Relaxed structures from a DFT study of SiCl3 adsorbed on Si-terminated tetragonal MoSi2(112) precovered with 3.2 CH per nm²

They can include metastable forms and reference structures, such as a clean host or a free molecule. Learned potentials proposed many of the starting structures, and made any amorphous part.

A slab (C4Cl3H4Mo24Si61), relaxed in rev-vdW-DF2 with the first 48 atoms held:
96
Lattice="12.8556 0 0 -3.222 9.6417 0 0 0 25" pbc="T T F"
Si 3.178 3.18 6
Si 9.606 3.18 6
Si -0.039 6.394 6
Si 6.389 6.394 6
Si 3.172 9.608 6
Si 9.6 9.608 6
Si 5.609 2.397 6.673
Si 12.036 2.397 6.673
Si 2.392 5.611 6.673
Si 8.82 5.611 6.673
Si -0.825 8.825 6.673
Si 5.603 8.825 6.673
Mo 1.581 1.583 7.321
Mo 8.009 1.583 7.321
Mo 4.793 4.797 7.321
Mo 11.22 4.797 7.321
Mo 1.576 8.011 7.321
Mo 8.004 8.011 7.321
Si 3.982 0.769 7.968
Si 10.41 0.769 7.968
Si 0.765 3.983 7.968
Si 7.193 3.983 7.968
Si 3.977 7.197 7.968
Si 10.404 7.197 7.968
Si 3.196 3.199 8.641
Si 9.624 3.199 8.641
Si -0.02 6.413 8.641
Si 6.407 6.413 8.641
Si 3.191 9.627 8.641
Si 9.619 9.627 8.641
Mo 5.597 2.385 9.289
Mo 12.024 2.385 9.289
Mo 2.38 5.599 9.289
Mo 8.808 5.599 9.289
Mo -0.836 8.813 9.289
Mo 5.591 8.813 9.289
Si 1.57 1.571 9.937
Si 7.997 1.571 9.937
Si 4.781 4.785 9.937
Si 11.209 4.785 9.937
Si 1.564 7.999 9.937
Si 7.992 7.999 9.937
Si 4 0.787 10.609
Si 10.428 0.787 10.609
Si 0.784 4.001 10.609
Si 7.212 4.001 10.609
Si 3.995 7.215 10.609
Si 10.423 7.215 10.609
Mo 3.195 3.199 11.274
Mo 9.616 3.194 11.282
Mo -0.017 6.412 11.314
Mo 6.417 6.408 11.314
Mo 3.191 9.626 11.315
Mo 9.614 9.623 11.308
Si 5.612 2.402 11.85
Si 12.033 2.402 11.854
Si 2.385 5.596 11.93
Si 8.823 5.59 11.923
Si -0.841 8.833 11.922
Si 5.594 8.822 11.9
Si 1.577 1.63 12.636
Si 8.017 1.633 12.628
Si -1.605 4.821 12.61
Si 4.802 4.819 12.61
Si 1.575 8.007 12.623
Si 8.026 8.019 12.61
Mo 3.98 0.838 13.139
Mo 10.417 0.804 13.149
Mo 0.784 3.973 13.17
Mo 7.224 3.989 13.204
Mo 4.008 7.221 13.194
Mo 10.428 7.21 13.175
Si 6.18 0.045 13.859
Si 12.66 0.091 13.857
Si 3.117 3.177 13.909
Si 9.605 3.165 13.889
Si 6.283 6.471 13.89
Si -0.131 6.529 13.957
Si 5.442 2.588 14.317
Si 5.717 8.913 14.417
Si 11.912 2.605 14.465
Si 2.601 5.505 14.477
Si 9.079 5.522 14.476
Si -0.64 8.842 14.467
C 0.844 5.382 14.988
C 7.326 5.464 14.994
C -2.404 8.736 14.97
C 4.001 8.77 15.003
H 0.503 5.105 15.99
H 6.957 5.187 15.987
H -2.747 8.501 15.982
H 3.683 8.547 16.024
Si 12.001 2.426 16.805
Cl 1.123 2.294 17.422
Cl 11.01 0.784 17.592
Cl 11.191 4.112 17.714

A slab (C4Cl3H4Mo24Si61), relaxed in rev-vdW-DF2 with the first 48 atoms held:
96
Lattice="12.8556 0 0 -3.222 9.6417 0 0 0 25" pbc="T T F"
Si 3.178 3.18 6
Si 9.606 3.18 6
Si -0.039 6.394 6
Si 6.389 6.394 6
Si 3.172 9.608 6
Si 9.6 9.608 6
Si 5.609 2.397 6.673
Si 12.036 2.397 6.673
Si 2.392 5.611 6.673
Si 8.82 5.611 6.673
Si -0.825 8.825 6.673
Si 5.603 8.825 6.673
Mo 1.581 1.583 7.321
Mo 8.009 1.583 7.321
Mo 4.793 4.797 7.321
Mo 11.22 4.797 7.321
Mo 1.576 8.011 7.321
Mo 8.004 8.011 7.321
Si 3.982 0.769 7.968
Si 10.41 0.769 7.968
Si 0.765 3.983 7.968
Si 7.193 3.983 7.968
Si 3.977 7.197 7.968
Si 10.404 7.197 7.968
Si 3.196 3.199 8.641
Si 9.624 3.199 8.641
Si -0.02 6.413 8.641
Si 6.407 6.413 8.641
Si 3.191 9.627 8.641
Si 9.619 9.627 8.641
Mo 5.597 2.385 9.289
Mo 12.024 2.385 9.289
Mo 2.38 5.599 9.289
Mo 8.808 5.599 9.289
Mo -0.836 8.813 9.289
Mo 5.591 8.813 9.289
Si 1.57 1.571 9.937
Si 7.997 1.571 9.937
Si 4.781 4.785 9.937
Si 11.209 4.785 9.937
Si 1.564 7.999 9.937
Si 7.992 7.999 9.937
Si 4 0.787 10.609
Si 10.428 0.787 10.609
Si 0.784 4.001 10.609
Si 7.212 4.001 10.609
Si 3.995 7.215 10.609
Si 10.423 7.215 10.609
Mo 3.199 3.195 11.326
Mo 9.617 3.187 11.267
Mo -0.021 6.419 11.266
Mo 6.411 6.399 11.323
Mo 3.187 9.628 11.305
Mo 9.618 9.632 11.321
Si -0.827 8.831 11.841
Si 5.603 2.39 11.894
Si 12.029 2.394 11.908
Si 2.401 5.614 11.86
Si 8.807 5.594 11.922
Si 5.591 8.826 11.929
Si 11.233 4.814 12.542
Si 1.572 1.611 12.643
Si 8.063 1.597 12.594
Si 1.573 8.013 12.648
Si 8.025 8.001 12.629
Si 4.805 4.838 12.674
Mo 0.749 4.045 13.128
Mo 3.979 0.802 13.217
Mo 10.439 0.825 13.166
Mo 7.258 3.942 13.187
Mo -2.395 7.19 13.171
Mo 3.983 7.21 13.177
Si 6.268 0.073 13.86
Si 9.647 3.177 13.888
Si 2.942 3.322 13.894
Si -0.06 6.331 13.877
Si 9.653 9.423 13.89
Si 6.31 6.514 13.954
Si -0.644 8.682 14.308
Si 5.722 2.472 14.433
Si -0.853 2.616 14.433
Si 9.07 5.484 14.464
Si 2.251 5.841 14.472
Si 5.803 8.812 14.461
C 11.925 0.867 14.982
C 4 2.359 14.994
C 7.306 5.374 14.973
C 4.051 8.706 14.977
H 11.659 0.544 15.994
H 3.681 2.071 16
H 6.956 5.076 15.966
H 3.705 8.494 15.993
Si 2.212 5.741 16.814
Cl 1.117 4.165 17.597
Cl 4.14 5.576 17.565
Cl 1.406 7.491 17.6

A slab (C4Cl3H4Mo24Si61), relaxed in rev-vdW-DF2 with the first 48 atoms held:
96
Lattice="12.8556 0 0 -3.222 9.6417 0 0 0 25" pbc="T T F"
Si 3.178 3.18 6
Si 9.606 3.18 6
Si -0.039 6.394 6
Si 6.389 6.394 6
Si 3.172 9.608 6
Si 9.6 9.608 6
Si 5.609 2.397 6.673
Si 12.036 2.397 6.673
Si 2.392 5.611 6.673
Si 8.82 5.611 6.673
Si -0.825 8.825 6.673
Si 5.603 8.825 6.673
Mo 1.581 1.583 7.321
Mo 8.009 1.583 7.321
Mo 4.793 4.797 7.321
Mo 11.22 4.797 7.321
Mo 1.576 8.011 7.321
Mo 8.004 8.011 7.321
Si 3.982 0.769 7.968
Si 10.41 0.769 7.968
Si 0.765 3.983 7.968
Si 7.193 3.983 7.968
Si 3.977 7.197 7.968
Si 10.404 7.197 7.968
Si 3.196 3.199 8.641
Si 9.624 3.199 8.641
Si -0.02 6.413 8.641
Si 6.407 6.413 8.641
Si 3.191 9.627 8.641
Si 9.619 9.627 8.641
Mo 5.597 2.385 9.289
Mo 12.024 2.385 9.289
Mo 2.38 5.599 9.289
Mo 8.808 5.599 9.289
Mo -0.836 8.813 9.289
Mo 5.591 8.813 9.289
Si 1.57 1.571 9.937
Si 7.997 1.571 9.937
Si 4.781 4.785 9.937
Si 11.209 4.785 9.937
Si 1.564 7.999 9.937
Si 7.992 7.999 9.937
Si 4 0.787 10.609
Si 10.428 0.787 10.609
Si 0.784 4.001 10.609
Si 7.212 4.001 10.609
Si 3.995 7.215 10.609
Si 10.423 7.215 10.609
Mo 3.19 3.191 11.281
Mo 9.626 3.194 11.276
Mo -0.006 6.409 11.305
Mo 6.407 6.414 11.312
Mo 3.181 9.624 11.316
Mo 9.606 9.633 11.315
Si -0.826 8.831 11.836
Si 5.611 2.394 11.854
Si 12.036 2.394 11.917
Si 2.405 5.599 11.918
Si 8.801 5.596 11.924
Si 5.585 8.841 11.927
Si 1.57 1.629 12.639
Si 8.034 1.622 12.645
Si 4.827 4.821 12.618
Si 11.242 4.809 12.563
Si 8.005 8.006 12.629
Si 1.581 8.008 12.659
Mo 3.959 0.808 13.162
Mo 10.425 0.828 13.164
Mo 0.802 4.009 13.185
Mo 7.22 3.961 13.17
Mo 3.999 7.214 13.181
Mo 10.436 7.209 13.162
Si 6.22 0.118 13.864
Si 3.164 3.188 13.878
Si 9.603 3.172 13.911
Si -0.153 6.444 13.879
Si 9.62 9.449 13.888
Si 6.305 6.543 13.956
Si -0.783 8.868 14.299
Si 11.942 2.607 14.427
Si 5.454 2.632 14.475
Si 2.612 5.545 14.461
Si 9.034 5.493 14.459
Si 5.77 8.844 14.463
C 11.874 0.863 14.994
C 0.867 5.446 15.006
C 7.276 5.383 14.975
C 4.008 8.742 14.968
H 11.612 0.531 16.003
H 6.944 5.111 15.981
H 0.507 5.195 16.008
H 3.662 8.5 15.977
Si 5.547 2.456 16.814
Cl 7.526 2.308 17.422
Cl 4.544 0.831 17.613
Cl 4.758 4.157 17.714

A slab (C4Cl3H4Mo24Si61), relaxed in rev-vdW-DF2 with the first 48 atoms held:
96
Lattice="12.8556 0 0 -3.222 9.6417 0 0 0 25" pbc="T T F"
Si 3.178 3.18 6
Si 9.606 3.18 6
Si -0.039 6.394 6
Si 6.389 6.394 6
Si 3.172 9.608 6
Si 9.6 9.608 6
Si 5.609 2.397 6.673
Si 12.036 2.397 6.673
Si 2.392 5.611 6.673
Si 8.82 5.611 6.673
Si -0.825 8.825 6.673
Si 5.603 8.825 6.673
Mo 1.581 1.583 7.321
Mo 8.009 1.583 7.321
Mo 4.793 4.797 7.321
Mo 11.22 4.797 7.321
Mo 1.576 8.011 7.321
Mo 8.004 8.011 7.321
Si 3.982 0.769 7.968
Si 10.41 0.769 7.968
Si 0.765 3.983 7.968
Si 7.193 3.983 7.968
Si 3.977 7.197 7.968
Si 10.404 7.197 7.968
Si 3.196 3.199 8.641
Si 9.624 3.199 8.641
Si -0.02 6.413 8.641
Si 6.407 6.413 8.641
Si 3.191 9.627 8.641
Si 9.619 9.627 8.641
Mo 5.597 2.385 9.289
Mo 12.024 2.385 9.289
Mo 2.38 5.599 9.289
Mo 8.808 5.599 9.289
Mo -0.836 8.813 9.289
Mo 5.591 8.813 9.289
Si 1.57 1.571 9.937
Si 7.997 1.571 9.937
Si 4.781 4.785 9.937
Si 11.209 4.785 9.937
Si 1.564 7.999 9.937
Si 7.992 7.999 9.937
Si 4 0.787 10.609
Si 10.428 0.787 10.609
Si 0.784 4.001 10.609
Si 7.212 4.001 10.609
Si 3.995 7.215 10.609
Si 10.423 7.215 10.609
Mo 3.19 3.205 11.276
Mo 9.618 3.191 11.282
Mo -0.008 6.411 11.306
Mo 6.412 6.407 11.312
Mo 3.196 9.624 11.316
Mo 9.604 9.629 11.309
Si 5.624 2.39 11.838
Si 12.037 2.387 11.91
Si 2.394 5.603 11.925
Si 8.811 5.594 11.921
Si -0.831 8.836 11.851
Si 5.588 8.832 11.907
Si 8.046 1.62 12.641
Si -1.604 4.817 12.569
Si 4.806 4.827 12.612
Si 8.034 8.018 12.629
Si 1.574 1.611 12.654
Si 1.554 8.012 12.665
Mo 3.968 0.826 13.124
Mo 10.426 7.198 13.125
Mo 10.428 0.807 13.181
Mo 0.79 3.998 13.176
Mo 7.233 3.976 13.206
Mo 4 7.218 13.194
Si 6.172 0.054 13.869
Si 3.102 3.182 13.911
Si 9.621 3.182 13.914
Si -0.159 6.536 13.921
Si 6.306 6.509 13.905
Si -3.123 9.456 13.908
Si 5.414 2.618 14.281
Si 11.961 2.603 14.432
Si 5.723 8.872 14.416
Si 2.581 5.532 14.476
Si 9.088 5.538 14.477
Si -0.747 8.877 14.463
C 11.894 0.851 14.968
C 0.821 5.428 14.987
C 7.327 5.452 14.982
C 3.999 8.759 14.996
H 11.609 0.518 15.971
H 0.465 5.15 15.983
H 6.961 5.154 15.969
H 3.671 8.522 16.012
Si -0.78 9.014 16.796
Cl 2.17 1.349 17.369
Cl 1.012 8.388 17.632
Cl -2.293 7.902 17.675

A slab (C4Cl3H4Mo24Si61), relaxed in rev-vdW-DF2 with the first 48 atoms held:
96
Lattice="12.8556 0 0 -3.222 9.6417 0 0 0 25" pbc="T T F"
Si 3.178 3.18 6
Si 9.606 3.18 6
Si -0.039 6.394 6
Si 6.389 6.394 6
Si 3.172 9.608 6
Si 9.6 9.608 6
Si 5.609 2.397 6.673
Si 12.036 2.397 6.673
Si 2.392 5.611 6.673
Si 8.82 5.611 6.673
Si -0.825 8.825 6.673
Si 5.603 8.825 6.673
Mo 1.581 1.583 7.321
Mo 8.009 1.583 7.321
Mo 4.793 4.797 7.321
Mo 11.22 4.797 7.321
Mo 1.576 8.011 7.321
Mo 8.004 8.011 7.321
Si 3.982 0.769 7.968
Si 10.41 0.769 7.968
Si 0.765 3.983 7.968
Si 7.193 3.983 7.968
Si 3.977 7.197 7.968
Si 10.404 7.197 7.968
Si 3.196 3.199 8.641
Si 9.624 3.199 8.641
Si -0.02 6.413 8.641
Si 6.407 6.413 8.641
Si 3.191 9.627 8.641
Si 9.619 9.627 8.641
Mo 5.597 2.385 9.289
Mo 12.024 2.385 9.289
Mo 2.38 5.599 9.289
Mo 8.808 5.599 9.289
Mo -0.836 8.813 9.289
Mo 5.591 8.813 9.289
Si 1.57 1.571 9.937
Si 7.997 1.571 9.937
Si 4.781 4.785 9.937
Si 11.209 4.785 9.937
Si 1.564 7.999 9.937
Si 7.992 7.999 9.937
Si 4 0.787 10.609
Si 10.428 0.787 10.609
Si 0.784 4.001 10.609
Si 7.212 4.001 10.609
Si 3.995 7.215 10.609
Si 10.423 7.215 10.609
Mo 3.184 3.196 11.31
Mo 9.627 3.208 11.279
Mo -0.033 6.429 11.333
Mo 6.409 6.398 11.311
Mo 3.197 9.613 11.299
Mo 9.62 9.606 11.299
Si -0.806 8.823 11.838
Si 5.595 2.384 11.889
Si 12.049 2.399 11.857
Si 2.398 5.614 11.916
Si 8.793 5.603 11.921
Si 5.604 8.832 11.913
Si 1.58 1.646 12.629
Si 8.037 1.595 12.576
Si 4.821 4.809 12.635
Si 11.214 4.787 12.627
Si 1.589 8.057 12.634
Si 7.997 8.02 12.668
Mo 10.447 0.844 13.148
Mo 4.007 0.779 13.164
Mo 7.22 3.924 13.16
Mo 0.77 4.024 13.196
Mo 4.029 7.224 13.163
Mo 10.392 7.234 13.317
Si 6.272 0.038 13.872
Si 12.732 0.019 13.864
Si 9.587 3.132 13.887
Si 3.06 3.367 13.929
Si -0.22 6.459 13.855
Si 6.34 6.548 13.959
Si 11.973 2.514 14.349
Si 5.719 2.388 14.43
Si 8.981 5.343 14.435
Si 5.848 8.821 14.45
Si -1.056 9.3 14.358
Si 2.617 5.665 14.473
C 3.989 2.22 14.984
C 7.231 5.327 14.971
C 0.866 5.581 14.99
C 4.092 8.701 14.976
Si 10.216 7.254 15.798
H 3.666 1.927 15.987
H 6.889 5.024 15.964
H 0.517 5.293 15.985
H 3.758 8.449 15.987
Cl -1.044 8.863 16.616
Cl 8.618 8.11 16.847
Cl 10.857 5.739 17.107

A slab (C4H4Mo24Si60), relaxed in rev-vdW-DF2 with the first 48 atoms held:
92
Lattice="12.8556 0 0 -3.222 9.6417 0 0 0 25" pbc="T T F"
Si 3.178 3.18 6
Si 9.606 3.18 6
Si -0.039 6.394 6
Si 6.389 6.394 6
Si 3.172 9.608 6
Si 9.6 9.608 6
Si 5.609 2.397 6.673
Si 12.036 2.397 6.673
Si 2.392 5.611 6.673
Si 8.82 5.611 6.673
Si -0.825 8.825 6.673
Si 5.603 8.825 6.673
Mo 1.581 1.583 7.321
Mo 8.009 1.583 7.321
Mo 4.793 4.797 7.321
Mo 11.22 4.797 7.321
Mo 1.576 8.011 7.321
Mo 8.004 8.011 7.321
Si 3.982 0.769 7.968
Si 10.41 0.769 7.968
Si 0.765 3.983 7.968
Si 7.193 3.983 7.968
Si 3.977 7.197 7.968
Si 10.404 7.197 7.968
Si 3.196 3.199 8.641
Si 9.624 3.199 8.641
Si -0.02 6.413 8.641
Si 6.407 6.413 8.641
Si 3.191 9.627 8.641
Si 9.619 9.627 8.641
Mo 5.597 2.385 9.289
Mo 12.024 2.385 9.289
Mo 2.38 5.599 9.289
Mo 8.808 5.599 9.289
Mo -0.836 8.813 9.289
Mo 5.591 8.813 9.289
Si 1.57 1.571 9.937
Si 7.997 1.571 9.937
Si 4.781 4.785 9.937
Si 11.209 4.785 9.937
Si 1.564 7.999 9.937
Si 7.992 7.999 9.937
Si 4 0.787 10.609
Si 10.428 0.787 10.609
Si 0.784 4.001 10.609
Si 7.212 4.001 10.609
Si 3.995 7.215 10.609
Si 10.423 7.215 10.609
Mo 3.199 3.195 11.326
Mo 9.62 3.189 11.264
Mo -0.022 6.415 11.266
Mo 6.404 6.402 11.327
Mo 3.189 9.62 11.307
Mo 9.619 9.634 11.322
Si 2.412 5.607 11.845
Si -0.828 8.828 11.85
Si 5.605 2.391 11.892
Si 12.03 2.397 11.907
Si 8.804 5.594 11.92
Si 5.592 8.826 11.934
Si 11.232 4.813 12.545
Si 1.569 1.602 12.639
Si 8.067 1.598 12.581
Si 1.567 8.023 12.648
Si 8.021 8.003 12.638
Si 4.829 4.829 12.673
Mo 0.756 4.049 13.149
Mo 3.982 0.809 13.211
Mo 10.434 0.835 13.153
Mo 7.262 3.933 13.18
Mo 3.994 7.208 13.203
Mo 10.449 7.187 13.166
Si 6.275 0.084 13.858
Si 9.652 3.181 13.887
Si 2.951 3.283 13.878
Si -0.1 6.357 13.889
Si 9.656 9.424 13.892
Si 6.335 6.558 13.977
Si 2.222 5.832 14.318
Si -0.647 8.691 14.331
Si 5.737 2.459 14.431
Si 11.975 2.61 14.428
Si 9.057 5.481 14.467
Si 5.847 8.828 14.498
C 11.906 0.855 14.977
C 4.014 2.357 14.997
C 7.288 5.364 14.966
C 4.077 8.738 14.971
H 11.648 0.532 15.991
H 3.688 2.06 15.998
H 6.948 5.042 15.954
H 3.709 8.456 15.962
